Relaxed surfaces of BiCuCl4 (P4122)

Miller indices refer to the conventional cell with roughly a = 7.6 Å, c = 10.8 Å. A slab's termination, or an adsorbate's site, needn't be the most stable one. Unless it was free, the lattice is the bulk crystal's, which may come from another functional.

A (102) slab (12 Bi, 48 Cl and 12 Cu atoms), relaxed in r2SCAN:
72
Lattice="7.7102 0 0 0 18.8968 0 0 0 27.941" pbc="T T F"
Cl 1.814 1.716 7.452
Cl 5.684 10.812 7.451
Cl 0.302 13.777 8.228
Cl 3.728 4.868 8.25
Cl 7.366 4.88 8.281
Cl 4.121 14.296 8.354
Bi 3.733 9.171 8.68
Bi 1.66 3.561 9.256
Cl 1.922 17.256 9.293
Cl 5.806 17.467 9.305
Bi 6.222 12.598 9.408
Cu 1.849 0.589 9.479
Cu 5.502 5.385 9.564
Cl 5.586 7.77 9.578
Cl 1.877 7.76 9.772
Cu 5.906 0.57 10.244
Bi 3.942 15.985 10.351
Cl 3.862 1.505 10.561
Cl 0.123 10.914 10.605
Cl 3.707 10.883 10.562
Cl 0.109 1.551 10.716
Cl 5.848 4.711 11.718
Cu 1.822 11.899 11.716
Cl 1.981 14.173 11.698
Cl 5.885 14.272 11.696
Cl 2.016 4.761 11.884
Cu 2.029 7.036 11.965
Cl 0.132 7.913 12.887
Cl 3.93 7.975 12.851
Cl 3.839 17.371 12.87
Cl 7.599 17.364 12.902
Bi 3.858 2.842 13.058
Cl 5.737 11.238 13.822
Cl 1.919 11.129 13.857
Cu 5.717 13.548 13.889
Bi 6.152 6.324 13.971
Bi 1.634 15.772 13.971
Cl 5.737 1.41 14.119
Cl 1.919 1.518 14.084
Cu 5.717 17.996 14.052
Bi 3.858 9.806 14.883
Cl 7.599 14.18 15.039
Cl 0.132 4.735 15.054
Cl 3.93 4.672 15.09
Cl 3.839 14.174 15.071
Cu 2.029 5.612 15.976
Cl 2.016 7.887 16.057
Cu 1.822 0.749 16.225
Cl 5.848 7.937 16.223
Cl 5.885 17.273 16.245
Cl 1.981 17.372 16.243
Cl 0.109 11.097 17.225
Cl 0.123 1.734 17.336
Cl 3.707 1.765 17.379
Cl 3.862 11.143 17.38
Bi 3.942 15.56 17.59
Cu 5.906 12.078 17.697
Cl 1.877 4.888 18.169
Cl 5.586 4.878 18.363
Cu 5.502 7.263 18.377
Bi 6.222 0.05 18.533
Cu 1.849 12.058 18.462
Cl 5.806 14.078 18.637
Cl 1.922 14.289 18.648
Bi 1.66 9.087 18.685
Bi 3.733 3.476 19.261
Cl 4.121 17.249 19.587
Cl 3.728 7.78 19.691
Cl 7.366 7.768 19.66
Cl 0.302 17.768 19.713
Cl 5.684 1.836 20.49
Cl 1.814 10.932 20.489

A (100) slab (8 Bi, 32 Cl and 8 Cu atoms), relaxed in r2SCAN with the first 17 atoms held:
48
Lattice="7.7102 0 0 0 10.9224 0 0 0 29.9678" pbc="T T F"
Bi 1.546 0 13.109
Bi 6.164 5.461 13.109
Cl 1.908 8.173 13.065
Cl 5.803 8.21 13.065
Cl 1.908 2.749 13.153
Cl 5.803 2.712 13.153
Cu 2.024 6.827 14.94
Cu 5.686 9.557 14.94
Cl 0.168 5.484 15.028
Cl 7.542 10.9 15.028
Cl 3.899 5.48 15.056
Cl 3.812 10.904 15.056
Bi 3.855 2.731 15.418
Cl 1.937 8.169 16.796
Cl 5.774 8.215 16.796
Cl 5.774 2.708 17.133
Cl 1.937 2.753 17.133
Cl 3.757 3.181 6.249
Cl 5.915 0.253 6.836
Bi 3.747 1.574 8.065
Cu 5.93 9.521 8.107
Cl 2.174 8.311 8.92
Cl 1.776 2.809 9.314
Cl 5.936 7.774 9.266
Cl 5.508 2.767 9.432
Bi 3.785 8.123 10.793
Cl 3.839 0.027 11.132
Cl 7.545 0.01 11.166
Cu 1.998 3.993 11.213
Cl 0.164 5.404 11.205
Cl 3.821 5.432 11.189
Cu 5.762 1.414 11.255
Bi 3.871 8.239 18.517
Cl 3.986 0.004 18.808
Cl 3.69 5.425 18.889
Cl 0.104 0.141 19.012
Cu 5.868 1.35 18.98
Cu 1.827 4.031 19.016
Cl 7.558 5.261 18.952
Cl 5.796 8.068 20.718
Bi 5.838 5.155 20.813
Cl 5.717 2.564 20.917
Cl 2.083 8.385 20.908
Bi 1.712 0.333 20.959
Cl 1.795 2.952 21.013
Cu 0.162 7.418 21.32
Cl 7.655 5.611 22.647
Cl 0.023 0.037 22.723
